Relaxed structures from a DFT study of NiCp2 adsorbed on Ni/Si-terminated NiSi(111) precovered with 2.6 Si per nm²

They can include metastable forms and reference structures, such as a clean host or a free molecule. Learned potentials proposed many of the starting structures, and made any amorphous part.

A slab (C10H10Ni57Si68), relaxed in rev-vdW-DF2 with the first 68 atoms held:
145
Lattice="12.7812 0 0 -2.3901 12.0786 0 0 0 27.5" pbc="T T F"
Si 12.391 1.375 6
Si 5.402 4.395 6
Si 11.195 7.415 6
Si 4.207 10.434 6
Ni 7.761 0.351 6.214
Ni 0.773 3.371 6.214
Ni 6.566 6.391 6.214
Ni -0.422 9.41 6.214
Si 2.795 2.331 6.349
Si 8.588 5.351 6.349
Si 1.6 8.37 6.349
Si 7.393 11.39 6.349
Si 8.068 2.721 6.425
Si 1.08 5.741 6.425
Si 6.873 8.76 6.425
Si -0.115 11.78 6.425
Ni 10.09 1.681 6.56
Ni 3.102 4.701 6.56
Ni 8.895 7.721 6.56
Ni 1.907 10.74 6.56
Si 5.46 0.657 6.774
Si 11.253 3.677 6.774
Si 4.265 6.697 6.774
Si 10.058 9.716 6.774
Ni 4.741 2.824 7.511
Ni 10.534 5.844 7.511
Ni 3.546 8.863 7.511
Ni 9.339 11.883 7.511
Ni 1.213 1.257 7.78
Ni 7.007 4.277 7.78
Ni 0.018 7.296 7.78
Ni 5.811 10.316 7.78
Si 7.483 0.404 8.517
Si 0.494 3.424 8.517
Si 6.288 6.443 8.517
Si -0.701 9.463 8.517
Ni 8.646 2.4 8.731
Ni 1.658 5.42 8.731
Ni 7.451 8.439 8.731
Ni 0.463 11.459 8.731
Si 10.668 1.36 8.866
Si 3.16 1.75 8.942
Si 3.68 4.379 8.866
Si 8.953 4.77 8.942
Si 9.473 7.399 8.866
Si 1.965 7.789 8.942
Si 2.485 10.419 8.866
Si 7.758 10.809 8.942
Ni 5.182 0.71 9.077
Ni 10.975 3.73 9.077
Ni 3.987 6.749 9.077
Ni 9.78 9.769 9.077
Si 6.345 2.706 9.291
Si -0.643 5.725 9.291
Si 5.15 8.745 9.291
Si -1.838 11.765 9.291
Ni -0.167 1.853 10.028
Ni 5.627 4.873 10.028
Ni -1.362 7.892 10.028
Ni 4.432 10.912 10.028
Ni 9.087 0.286 10.296
Ni 2.099 3.305 10.296
Ni 7.892 6.325 10.296
Ni 0.903 9.345 10.296
Si 8.368 2.453 11.033
Si 1.38 5.472 11.033
Si 7.173 8.492 11.033
Si 0.185 11.512 11.033
Ni 3.742 1.416 11.206
Ni 9.534 4.443 11.242
Ni 2.547 7.475 11.246
Ni 8.348 10.479 11.237
Si 5.741 0.363 11.43
Si 11.034 0.773 11.444
Si 11.547 3.385 11.424
Si 4.558 6.407 11.417
Si 9.84 6.813 11.447
Si 10.379 9.432 11.44
Si 4.043 3.796 11.457
Si 2.841 9.851 11.453
Ni 6.062 2.749 11.605
Ni -0.918 5.771 11.611
Ni 4.873 8.787 11.592
Ni -2.112 11.803 11.625
Si 1.45 1.722 11.778
Si 7.244 4.738 11.797
Si 0.254 7.766 11.76
Si 6.048 10.781 11.789
Ni 7.691 0.88 12.525
Ni 0.718 3.889 12.529
Ni 6.508 6.908 12.518
Ni -0.453 9.951 12.634
Ni 9.91 2.294 12.812
Ni 2.932 5.321 12.821
Ni 8.722 8.327 12.809
Ni 1.732 11.345 12.95
Si 3.494 1.534 13.482
Si 9.248 4.449 13.59
Si 2.297 7.446 13.582
Si 8.025 10.495 13.569
Ni 11.435 0.472 13.72
Ni 10.271 6.481 13.722
Ni 3.338 9.493 13.677
Ni 4.5 3.525 13.756
Ni -0.155 7.558 13.926
Ni 1.072 1.613 13.99
Si 6.306 2.213 13.999
Si 11.91 2.771 14.011
Ni 6.855 4.616 14.004
Si -0.701 5.193 13.99
Si 4.936 5.819 14.031
Si 5.154 8.245 13.98
Si 10.704 8.77 14.029
Ni 5.656 10.658 13.995
Si -2.025 11.2 13.996
Si 3.743 11.842 14.027
Si 9.219 0.551 14.337
Si 8.047 6.585 14.328
Si 2.258 3.577 14.354
Si 1.156 9.455 14.372
Si 0.102 11.87 14.659
Si 8.422 2.736 15.003
Si 1.415 5.747 14.993
Si 7.255 8.774 15.012
C 1.018 9.825 16.306
C 0.538 11.303 16.451
H 0.316 9.096 16.734
H 3.02 8.951 16.943
C 2.377 9.834 16.956
C 2.88 11.176 17.032
H -0.4 11.39 17.022
H 3.921 11.496 17.074
C 1.705 11.993 17.112
H 4.121 1 17.235
Ni 2.008 10.785 18.686
H -0.039 9.287 19.995
H 2.523 8.419 20.186
C 0.834 9.908 20.176
C 2.193 9.451 20.279
C 0.851 11.32 20.328
H -0.011 11.981 20.282
C 3.03 10.572 20.571
C 2.212 11.73 20.573
H 4.936 0.674 20.732
H 4.107 10.545 20.712

A slab (C10H10Ni57Si68), relaxed in rev-vdW-DF2 with the first 68 atoms held:
145
Lattice="12.7812 0 0 -2.3901 12.0786 0 0 0 27.5" pbc="T T F"
Si 12.391 1.375 6
Si 5.402 4.395 6
Si 11.195 7.415 6
Si 4.207 10.434 6
Ni 7.761 0.351 6.214
Ni 0.773 3.371 6.214
Ni 6.566 6.391 6.214
Ni -0.422 9.41 6.214
Si 2.795 2.331 6.349
Si 8.588 5.351 6.349
Si 1.6 8.37 6.349
Si 7.393 11.39 6.349
Si 8.068 2.721 6.425
Si 1.08 5.741 6.425
Si 6.873 8.76 6.425
Si -0.115 11.78 6.425
Ni 10.09 1.681 6.56
Ni 3.102 4.701 6.56
Ni 8.895 7.721 6.56
Ni 1.907 10.74 6.56
Si 5.46 0.657 6.774
Si 11.253 3.677 6.774
Si 4.265 6.697 6.774
Si 10.058 9.716 6.774
Ni 4.741 2.824 7.511
Ni 10.534 5.844 7.511
Ni 3.546 8.863 7.511
Ni 9.339 11.883 7.511
Ni 1.213 1.257 7.78
Ni 7.007 4.277 7.78
Ni 0.018 7.296 7.78
Ni 5.811 10.316 7.78
Si 7.483 0.404 8.517
Si 0.494 3.424 8.517
Si 6.288 6.443 8.517
Si -0.701 9.463 8.517
Ni 8.646 2.4 8.731
Ni 1.658 5.42 8.731
Ni 7.451 8.439 8.731
Ni 0.463 11.459 8.731
Si 10.668 1.36 8.866
Si 3.16 1.75 8.942
Si 3.68 4.379 8.866
Si 8.953 4.77 8.942
Si 9.473 7.399 8.866
Si 1.965 7.789 8.942
Si 2.485 10.419 8.866
Si 7.758 10.809 8.942
Ni 5.182 0.71 9.077
Ni 10.975 3.73 9.077
Ni 3.987 6.749 9.077
Ni 9.78 9.769 9.077
Si 6.345 2.706 9.291
Si -0.643 5.725 9.291
Si 5.15 8.745 9.291
Si -1.838 11.765 9.291
Ni -0.167 1.853 10.028
Ni 5.627 4.873 10.028
Ni -1.362 7.892 10.028
Ni 4.432 10.912 10.028
Ni 9.087 0.286 10.296
Ni 2.099 3.305 10.296
Ni 7.892 6.325 10.296
Ni 0.903 9.345 10.296
Si 8.368 2.453 11.033
Si 1.38 5.472 11.033
Si 7.173 8.492 11.033
Si 0.185 11.512 11.033
Ni 3.742 1.423 11.24
Ni 9.536 4.454 11.244
Ni 2.554 7.461 11.242
Ni 8.342 10.476 11.195
Si 5.756 0.366 11.425
Si 11.546 3.388 11.416
Si 4.047 3.793 11.447
Si 4.585 6.413 11.438
Si 10.342 9.421 11.432
Si 2.855 9.831 11.444
Si 11.032 0.777 11.455
Si 9.832 6.83 11.451
Ni 6.071 2.752 11.613
Ni -0.919 5.768 11.594
Ni 4.881 8.783 11.634
Ni -2.121 11.808 11.604
Si 1.451 1.718 11.797
Si 7.244 4.745 11.753
Si 0.252 7.763 11.794
Si 6.048 10.783 11.775
Ni 7.708 0.873 12.536
Ni 0.714 3.888 12.518
Ni -0.496 9.941 12.535
Ni 6.535 6.934 12.641
Ni 9.922 2.3 12.82
Ni 2.925 5.306 12.807
Ni 1.728 11.351 12.81
Ni 8.725 8.329 12.921
Si 8.096 10.597 13.461
Si 3.453 1.428 13.585
Si 9.286 4.427 13.58
Si 2.233 7.472 13.576
Ni 4.474 3.461 13.725
Ni 10.325 6.479 13.681
Ni 3.255 9.526 13.722
Ni 11.489 0.507 13.754
Ni 6.828 4.531 13.914
Ni 1.062 1.595 14.003
Si 6.279 2.169 13.993
Si 11.925 2.8 14.03
Si -0.642 5.225 13.984
Si 4.908 5.75 14.016
Ni -0.14 7.638 14.002
Si 4.972 8.182 14.017
Ni 5.672 10.669 13.987
Si -1.881 11.272 14.002
Si 3.727 11.825 14.011
Si 10.723 8.82 14.052
Si 2.252 3.563 14.329
Si 1.04 9.608 14.336
Si 9.251 0.55 14.356
Si 8.137 6.434 14.354
Si 7.11 8.859 14.648
Si 8.402 2.719 14.975
Si 1.46 5.752 15.016
Si 0.24 11.79 14.997
C 8.044 6.834 16.273
C 7.639 8.334 16.425
H 9.064 6.631 16.64
H 8.462 8.979 16.772
H 6.902 5.016 17.026
C 6.976 6.106 17.047
C 5.861 6.97 17.307
C 6.44 8.284 17.34
H 4.822 6.689 17.481
H 5.865 9.186 17.567
Ni 7.047 7.065 18.802
H 9.408 5.775 19.689
H 9.249 8.467 19.942
C 8.547 6.339 20.04
C 8.464 7.75 20.169
H 7.038 4.719 20.466
C 7.285 5.778 20.456
C 7.14 8.062 20.641
H 6.755 9.061 20.828
C 6.437 6.841 20.861
H 5.415 6.747 21.218

A slab (C10H10Ni57Si68, net moment 0.4 μB), relaxed in rev-vdW-DF2 with the first 68 atoms held:
145
Lattice="12.7812 0 0 -2.3901 12.0786 0 0 0 27.5" pbc="T T F"
Si 12.391 1.375 6
Si 5.402 4.395 6
Si 11.195 7.415 6
Si 4.207 10.434 6
Ni 7.761 0.351 6.214
Ni 0.773 3.371 6.214
Ni 6.566 6.391 6.214
Ni -0.422 9.41 6.214
Si 2.795 2.331 6.349
Si 8.588 5.351 6.349
Si 1.6 8.37 6.349
Si 7.393 11.39 6.349
Si 8.068 2.721 6.425
Si 1.08 5.741 6.425
Si 6.873 8.76 6.425
Si -0.115 11.78 6.425
Ni 10.09 1.681 6.56
Ni 3.102 4.701 6.56
Ni 8.895 7.721 6.56
Ni 1.907 10.74 6.56
Si 5.46 0.657 6.774
Si 11.253 3.677 6.774
Si 4.265 6.697 6.774
Si 10.058 9.716 6.774
Ni 4.741 2.824 7.511
Ni 10.534 5.844 7.511
Ni 3.546 8.863 7.511
Ni 9.339 11.883 7.511
Ni 1.213 1.257 7.78
Ni 7.007 4.277 7.78
Ni 0.018 7.296 7.78
Ni 5.811 10.316 7.78
Si 7.483 0.404 8.517
Si 0.494 3.424 8.517
Si 6.288 6.443 8.517
Si -0.701 9.463 8.517
Ni 8.646 2.4 8.731
Ni 1.658 5.42 8.731
Ni 7.451 8.439 8.731
Ni 0.463 11.459 8.731
Si 10.668 1.36 8.866
Si 3.16 1.75 8.942
Si 3.68 4.379 8.866
Si 8.953 4.77 8.942
Si 9.473 7.399 8.866
Si 1.965 7.789 8.942
Si 2.485 10.419 8.866
Si 7.758 10.809 8.942
Ni 5.182 0.71 9.077
Ni 10.975 3.73 9.077
Ni 3.987 6.749 9.077
Ni 9.78 9.769 9.077
Si 6.345 2.706 9.291
Si -0.643 5.725 9.291
Si 5.15 8.745 9.291
Si -1.838 11.765 9.291
Ni -0.167 1.853 10.028
Ni 5.627 4.873 10.028
Ni -1.362 7.892 10.028
Ni 4.432 10.912 10.028
Ni 9.087 0.286 10.296
Ni 2.099 3.305 10.296
Ni 7.892 6.325 10.296
Ni 0.903 9.345 10.296
Si 8.368 2.453 11.033
Si 1.38 5.472 11.033
Si 7.173 8.492 11.033
Si 0.185 11.512 11.033
Ni 3.741 1.431 11.239
Ni 9.537 4.435 11.219
Ni 2.545 7.462 11.239
Ni 8.341 10.487 11.243
Si 5.734 0.363 11.405
Si 11.551 3.392 11.425
Si 4.555 6.403 11.425
Si 9.838 6.818 11.447
Si 10.357 9.433 11.427
Si 11.018 0.78 11.474
Si 4.048 3.793 11.453
Si 2.846 9.831 11.451
Ni 6.078 2.758 11.628
Ni -0.922 5.776 11.599
Ni 4.869 8.785 11.601
Ni -2.121 11.813 11.607
Si 1.448 1.725 11.798
Si 7.242 4.749 11.787
Si 0.252 7.771 11.8
Si 6.057 10.769 11.79
Ni 7.692 0.837 12.466
Ni 0.719 3.905 12.535
Ni 6.503 6.918 12.531
Ni -0.481 9.951 12.551
Ni 2.932 5.309 12.822
Ni 8.723 8.336 12.814
Ni 1.738 11.357 12.82
Ni 9.916 2.298 12.878
Si 9.254 4.501 13.511
Si 3.454 1.436 13.579
Si 2.27 7.476 13.578
Si 8.055 10.5 13.585
Ni 11.458 0.463 13.744
Ni 4.49 3.473 13.735
Ni 10.282 6.519 13.73
Ni 3.293 9.515 13.726
Ni 1.059 1.589 14.004
Si 6.289 2.169 14.012
Si 11.924 2.784 14.013
Ni 6.864 4.595 13.995
Si -0.687 5.231 13.966
Si 4.933 5.787 14.025
Ni -0.133 7.636 14.005
Si 5.103 8.229 13.991
Si 10.716 8.822 14.03
Ni 5.656 10.635 13.995
Si -1.908 11.258 13.997
Si 3.746 11.83 14.003
Si 9.197 0.536 14.333
Si 2.261 3.554 14.338
Si 8.047 6.58 14.325
Si 1.073 9.594 14.342
Si 8.412 2.751 14.9
Si 1.432 5.742 14.965
Si 7.226 8.763 14.981
Si 0.227 11.767 14.951
C 8.847 3.168 16.8
H 10.792 1.994 17.141
C 10.299 2.966 17.123
C 10.979 4.209 17.1
H -0.724 4.354 17.079
C 9.977 5.247 17.127
H 10.165 6.319 17.12
C 8.711 4.614 17.165
H 7.76 5.14 17.236
H 8.167 2.493 17.342
Ni 9.988 4.182 18.844
H 9.245 1.971 20.471
H 11.838 2.76 20.502
C 9.598 2.998 20.521
C 10.974 3.418 20.549
H 7.706 4.199 20.555
C 8.792 4.166 20.568
C 11.009 4.84 20.646
C 9.668 5.307 20.634
H -0.878 5.457 20.672
H 9.352 6.346 20.659
